Relaxed structures from a DFT study of the aqueous cleavage of the Y-O bond of Y(OH)F(H2O)-OY(OH)2(H2O) (a cluster model of Y2O3) by HF2⁻; 3 further explicit waters

They can include metastable forms and fragments. Learned potentials proposed many of the starting structures.

The reactants' complex (3 F, 14 H, 9 O and 2 Y atoms, charge -1, singlet), relaxed in B3LYP-D4 in a continuum of water:
28
pbc="F F F"
O -2.765 -1.532 3.28
Y -1.568 -0.962 1.6
O -2.5 -0.971 -0.378
O -0.648 -3.032 0.908
O 0.597 -0.339 1.542
Y 1.616 -0.295 -0.484
O 0.972 -2.36 -0.954
O -0.499 0.44 -1.436
F 3.592 -0.632 0.215
F -0.763 2.679 -0.072
F 2.806 2.741 -2.45
O 1.78 2.094 -0.194
O 2.488 0.286 -2.642
O -1.862 1.385 1.789
H -2.596 -1.503 4.23
H -3.364 -0.574 -0.554
H 0.022 -2.831 0.145
H -0.165 -3.553 1.568
H 0.592 -2.611 -1.808
H -0.675 1.33 -1.031
H -1.286 -0.114 -1.152
H 0.839 0.387 2.135
H 0.852 2.445 -0.118
H 2.167 2.469 -1.044
H 1.925 0.076 -3.402
H 2.639 1.303 -2.663
H -1.436 1.945 1.052
H -2.758 1.729 1.917

The products' complex (3 F, 14 H, 9 O and 2 Y atoms, charge -1, singlet), relaxed in B3LYP-D4 in a continuum of water:
28
pbc="F F F"
O 0.96 -0.99 -2.622
Y -0.845 -0.937 -1.367
O -2.375 -1.905 -2.511
O -1.057 1.281 -1.412
O -2.11 -0.722 0.678
Y 0.798 0.799 2.255
O 2.87 0.1 -1.053
O 1.038 1.754 0.117
F 2.108 1.409 3.778
F -0.721 2.341 2.453
F -0.635 -0.672 2.883
O -2.653 1.966 0.626
O 2.084 -0.842 1.351
O 0.431 -2.31 0.065
H 2.207 -0.324 -1.67
H -2.304 -2.222 -3.421
H -1.023 1.771 -2.245
H 1.76 1.291 -0.382
H -1.605 -0.828 1.522
H -2.104 1.852 -0.198
H 0.226 1.664 -0.479
H -2.47 0.201 0.728
H -1.989 2.182 1.323
H 0.976 -0.543 -3.479
H 2.671 -1.36 1.919
H 1.118 -1.769 0.616
H 2.716 -0.349 -0.18
H -0.07 -2.838 0.704

An intermediate (3 F, 14 H, 9 O and 2 Y atoms, charge -1, singlet), relaxed in B3LYP-D4 in a continuum of water:
28
pbc="F F F"
O -2.687 -0.712 -0.509
Y -1.736 -1.038 1.441
O -2.949 -1.735 3.067
O -1.922 1.29 1.847
O 0.455 -0.583 1.428
Y 1.517 -0.421 -0.609
O 0.739 -2.438 -1.13
O -0.548 0.58 -1.428
F 3.42 -0.93 0.209
F -0.656 2.681 0.171
F 2.383 0.154 -2.531
O 1.81 1.908 0.078
O 2.99 2.707 -2.314
O -1.053 -3.113 0.537
H -3.009 -1.456 -1.037
H -2.742 -1.822 4.007
H -1.43 1.89 1.189
H -2.81 1.664 1.952
H 0.527 -2.711 -2.033
H -0.66 1.43 -0.927
H -1.375 0.056 -1.204
H 0.784 0.018 2.112
H 0.898 2.309 0.161
H 2.251 2.382 -0.664
H 3.952 2.817 -2.293
H 2.84 1.744 -2.504
H -0.314 -2.908 -0.168
H -0.675 -3.761 1.151

An intermediate (3 F, 14 H, 9 O and 2 Y atoms, charge -1, singlet), relaxed in B3LYP-D4 in a continuum of water:
28
pbc="F F F"
O -1.239 -0.643 -1.844
Y -1.68 0.157 0.209
O -0.633 -1.364 1.426
O -1.819 1.485 2.29
O -0.114 1.72 -0.115
Y 2.087 1.109 -0.489
O 0.499 0.38 3.185
O 1.614 -1.211 0.037
F 2.617 3.134 -0.918
F 3.879 0.346 -1.389
F 2.528 1.216 1.626
O 0.434 -2.714 -1.97
O 0.975 0.554 -2.564
O -3.832 0.213 0.144
H 1.262 0.721 2.659
H -0.935 -2.243 1.691
H -2.54 1.248 2.894
H 0.82 -1.335 0.641
H -0.979 1.238 2.762
H 0.832 -2.704 -2.853
H 1.383 -1.769 -0.742
H -0.182 2.497 0.458
H 1.452 -0.056 -3.146
H -1.935 -0.651 -2.516
H 0.087 0.105 -2.361
H -0.253 -1.984 -1.986
H 0.151 -0.372 2.637
H -4.481 0.922 0.235

An intermediate (3 F, 14 H, 9 O and 2 Y atoms, charge -1, singlet), relaxed in B3LYP-D4 in a continuum of water:
28
pbc="F F F"
O 1.021 -0.838 -2.591
Y -0.773 -0.967 -1.313
O -2.391 -1.778 -2.467
O -1.158 1.269 -1.275
O -1.421 -0.478 1.043
Y 0.453 0.642 2.365
O 2.763 0.186 -0.933
O 0.876 1.78 0.295
F 2.168 1.481 3.263
F -0.966 2.238 2.687
F -0.134 -0.665 3.933
O -2.803 1.76 0.76
O 1.72 -1.07 1.307
O 0.16 -2.589 -0.08
H 3.629 0.338 -1.339
H -2.54 -2.698 -2.722
H -1.162 1.757 -2.11
H 1.636 1.364 -0.176
H -1.782 -1.249 1.51
H -2.246 1.743 -0.07
H 0.097 1.683 -0.344
H -2.139 0.22 1.02
H -2.208 2.123 1.455
H 0.976 -0.344 -3.422
H 1.13 -1.74 0.804
H 0.654 -3.276 -0.547
H 2.161 -0.209 -1.649
H 2.279 -0.682 0.596
